Relaxed point defects in V4Os (P42/mmc)

Each is one defect in a periodic cell, named by the atoms that it adds and removes. Nearby atoms may have rearranged, and its site needn't be the most stable one. Unless it was free, the lattice is the bulk crystal's, which may come from another functional.

One V vacancy (Os32V127), relaxed in r2SCAN:
159
Lattice="9.5074 0 0 9.5074 9.5074 0 19.0148 0 23.8202" pbc="T T T"
V 2.41 1.227 0
V 7.097 1.227 0
V 4.754 2.377 0
V 7.097 3.527 0
V 11.918 3.527 0
V 7.114 5.911 0
V 11.9 5.911 0
V 9.507 7.131 0
V 14.261 7.131 0
V 11.9 8.35 0
V 16.622 8.35 0
V 4.754 0.008 1.214
V 14.261 4.746 1.214
V 9.507 4.79 1.178
V 19.015 9.471 1.178
Os 2.368 0.01 2.373
Os 7.139 0.01 2.373
V 5.964 2.377 2.391
V 8.342 2.377 2.413
V 10.673 2.377 2.413
V 13.051 2.377 2.391
Os 7.139 4.744 2.373
Os 11.876 4.744 2.373
V 10.701 7.131 2.365
V 13.069 7.131 2.374
V 15.453 7.131 2.374
V 17.821 7.131 2.365
V 4.754 0.003 3.589
V 9.507 4.766 3.567
V 14.261 4.751 3.589
V 19.015 9.495 3.567
V 7.132 1.187 4.758
V 11.883 1.187 4.758
Os 9.507 2.377 4.764
Os 14.261 2.377 4.769
V 11.883 3.567 4.758
V 16.64 3.567 4.758
V 11.884 5.942 4.752
V 16.638 5.942 4.752
Os 14.261 7.131 4.764
Os 19.015 7.131 4.761
V 16.638 8.319 4.752
V 21.391 8.319 4.752
V 14.261 4.755 5.945
V 14.261 9.506 5.945
V 9.507 4.756 5.951
V 19.015 9.505 5.951
Os 7.129 0 7.132
Os 11.886 0 7.132
V 8.315 2.377 7.147
V 10.7 2.377 7.147
V 13.077 2.377 7.147
V 15.445 2.377 7.147
Os 11.886 4.754 7.132
Os 16.637 4.754 7.132
V 13.073 7.131 7.144
V 15.449 7.131 7.144
V 17.827 7.131 7.144
V 20.202 7.131 7.144
V 9.507 0 8.303
V 14.261 4.755 8.312
V 19.015 4.754 8.303
V 23.768 9.506 8.312
V 11.884 1.189 9.525
V 16.638 1.189 9.525
Os 14.261 2.377 9.527
Os 19.015 2.377 9.522
V 11.884 3.564 9.525
V 16.638 3.564 9.525
V 16.638 5.944 9.524
V 21.391 5.944 9.524
Os 19.015 7.131 9.523
Os 23.768 7.131 9.525
V 16.638 8.318 9.524
V 21.391 8.318 9.524
V 9.507 0 10.696
V 14.261 -0.001 10.7
V 14.261 4.754 10.7
V 19.015 4.754 10.696
V 11.882 0 11.91
V 16.64 0 11.91
V 13.067 2.377 11.91
V 15.455 2.377 11.91
V 17.821 2.377 11.91
V 20.209 2.377 11.91
V 16.64 4.754 11.91
V 21.389 4.754 11.91
V 17.82 7.131 11.91
V 20.21 7.131 11.91
V 22.575 7.131 11.91
V 24.962 7.131 11.91
V 14.261 -0.001 13.12
V 19.015 0 13.125
V 19.015 4.754 13.125
V 23.768 4.754 13.12
V 16.638 1.189 14.295
V 21.391 1.189 14.295
Os 14.261 2.377 14.293
Os 19.015 2.377 14.298
V 16.638 3.564 14.295
V 21.391 3.564 14.295
V 21.391 5.944 14.297
V 26.146 5.944 14.297
Os 19.015 7.131 14.297
Os 23.768 7.131 14.295
V 21.391 8.318 14.297
V 26.146 8.318 14.297
V 19.015 0 15.517
V 19.015 4.754 15.517
V 23.768 4.755 15.509
V 23.768 9.506 15.509
Os 16.637 0 16.688
Os 21.393 0 16.688
V 17.822 2.377 16.673
V 20.207 2.377 16.673
V 22.584 2.377 16.673
V 24.953 2.377 16.673
Os 21.393 4.754 16.688
Os 26.144 4.754 16.688
V 22.581 7.131 16.676
V 24.956 7.131 16.676
V 27.334 7.131 16.676
V 29.71 7.131 16.676
V 23.768 4.755 17.875
V 28.522 4.756 17.869
V 28.522 9.505 17.869
V 33.276 9.506 17.875
V 16.64 1.187 19.062
V 21.39 1.187 19.062
Os 19.015 2.377 19.056
Os 23.768 2.377 19.051
V 21.39 3.567 19.062
V 26.147 3.567 19.062
V 21.391 5.942 19.068
V 26.146 5.942 19.068
Os 23.768 7.131 19.056
Os 28.522 7.131 19.06
V 26.146 8.319 19.068
V 30.899 8.319 19.068
V 23.768 0.003 20.231
V 23.768 4.751 20.231
V 28.522 4.766 20.253
V 28.522 9.495 20.253
Os 21.383 0.01 21.447
Os 26.154 0.01 21.447
V 20.18 2.377 21.407
V 22.558 2.377 21.43
V 24.979 2.377 21.43
V 27.357 2.377 21.407
Os 26.154 4.744 21.447
Os 30.891 4.744 21.447
V 24.96 7.131 21.446
V 32.084 7.131 21.446
V 27.329 7.131 21.455
V 29.716 7.131 21.455
V 23.768 0.008 22.607
V 23.768 4.746 22.607
V 28.522 4.79 22.643
V 28.522 9.471 22.643

One Os vacancy (Os31V128), relaxed in r2SCAN:
159
Lattice="9.5074 0 0 9.5074 9.5074 0 19.0148 0 23.8202" pbc="T T T"
V 2.373 1.19 0
V 7.134 1.19 0
V 4.754 2.377 -0.002
V 9.507 2.377 0.011
V 7.134 3.563 0
V 11.88 3.563 0
V 7.131 5.948 0.006
V 11.883 5.948 0.006
V 9.507 7.131 0.006
V 11.883 8.313 0.006
V 16.639 8.313 0.006
V 4.754 0.005 1.212
V 14.261 4.749 1.212
V 9.507 4.763 1.22
V 19.015 9.498 1.22
Os 2.369 0.007 2.39
Os 7.138 0.007 2.39
V 5.964 2.377 2.368
V 8.343 2.377 2.353
V 10.672 2.377 2.353
V 13.05 2.377 2.368
Os 7.138 4.747 2.39
Os 11.877 4.747 2.39
V 10.703 7.131 2.385
V 13.073 7.131 2.387
V 15.45 7.131 2.387
V 17.82 7.131 2.385
V 4.754 0.006 3.591
V 14.261 4.748 3.591
V 9.507 4.785 3.606
V 19.015 9.476 3.606
V 7.096 1.19 4.757
V 11.919 1.19 4.757
Os 14.261 2.377 4.767
V 11.919 3.564 4.757
V 16.603 3.564 4.757
V 11.894 5.937 4.759
V 16.628 5.937 4.759
Os 14.261 7.131 4.773
Os 19.015 7.131 4.77
V 16.628 8.324 4.759
V 21.402 8.324 4.759
V 19.015 4.786 5.945
V 19.015 9.475 5.945
V 14.261 0.002 5.955
V 14.261 4.752 5.955
Os 7.14 0.01 7.125
Os 11.875 0.01 7.125
Os 11.875 4.744 7.125
Os 16.647 4.744 7.125
V 13.07 7.131 7.148
V 15.452 7.131 7.148
V 17.825 7.131 7.145
V 20.204 7.131 7.145
V 8.326 2.377 7.184
V 10.689 2.377 7.184
V 13.064 2.377 7.157
V 15.458 2.377 7.157
V 14.261 -0.001 8.309
V 14.261 4.754 8.309
V 19.015 4.76 8.302
V 19.015 9.501 8.302
V 11.882 1.189 9.527
V 16.64 1.189 9.527
Os 14.261 2.377 9.53
Os 19.015 2.377 9.524
V 11.882 3.565 9.527
V 16.64 3.565 9.527
V 16.637 5.943 9.517
V 21.392 5.943 9.517
Os 19.015 7.131 9.526
Os 23.768 7.131 9.527
V 16.637 8.318 9.517
V 21.392 8.318 9.517
V 9.507 -0.001 10.699
V 14.261 4.755 10.695
V 19.015 4.754 10.699
V 23.768 9.506 10.695
V 11.885 0 11.907
V 16.638 0 11.907
V 13.072 2.377 11.91
V 15.451 2.377 11.91
V 17.816 2.377 11.909
V 20.214 2.377 11.909
V 16.638 4.754 11.907
V 21.392 4.754 11.907
V 17.82 7.131 11.908
V 20.21 7.131 11.908
V 22.575 7.131 11.908
V 24.962 7.131 11.908
V 14.261 -0.001 13.119
V 19.015 0 13.115
V 19.015 4.753 13.115
V 23.768 4.754 13.119
V 16.638 1.189 14.292
V 21.392 1.189 14.292
Os 14.261 2.377 14.295
Os 19.015 2.377 14.29
V 16.638 3.564 14.292
V 21.392 3.564 14.292
V 21.391 5.944 14.293
V 26.146 5.944 14.293
Os 19.015 7.131 14.292
Os 23.768 7.131 14.293
V 21.391 8.317 14.293
V 26.146 8.317 14.293
V 14.261 -0.001 15.508
V 19.015 0 15.506
V 19.015 4.754 15.506
V 23.768 4.754 15.508
Os 16.638 0 16.684
Os 21.391 0 16.684
V 17.827 2.377 16.67
V 20.203 2.377 16.67
V 22.58 2.377 16.671
V 24.957 2.377 16.671
Os 21.391 4.754 16.684
Os 26.146 4.754 16.684
V 22.58 7.131 16.671
V 24.957 7.131 16.671
V 27.334 7.131 16.67
V 29.711 7.131 16.67
V 14.261 0 17.866
V 19.015 -0.001 17.866
V 23.768 4.754 17.866
V 28.522 4.755 17.866
Os 23.768 2.377 19.048
Os 23.768 7.131 19.048
Os 28.522 7.131 19.049
V 16.638 1.188 19.062
V 21.392 1.188 19.062
Os 19.015 2.377 19.05
V 21.392 3.565 19.062
V 26.145 3.565 19.062
V 21.392 5.942 19.062
V 26.145 5.942 19.062
V 26.145 8.319 19.062
V 30.899 8.319 19.062
V 19.015 0 20.226
V 23.768 0.001 20.225
V 23.768 4.753 20.225
V 28.522 4.754 20.226
Os 21.391 -0.001 21.441
Os 26.146 -0.001 21.441
V 20.207 2.377 21.438
V 22.578 2.377 21.44
V 24.959 2.377 21.44
V 27.33 2.377 21.438
Os 26.146 4.754 21.441
Os 30.899 4.754 21.441
V 24.959 7.131 21.438
V 27.333 7.131 21.438
V 29.711 7.131 21.438
V 32.086 7.131 21.438
V 23.768 4.755 22.616
V 28.522 4.76 22.612
V 28.522 9.501 22.612
V 33.276 9.506 22.616
V 33.276 7.131 23.817
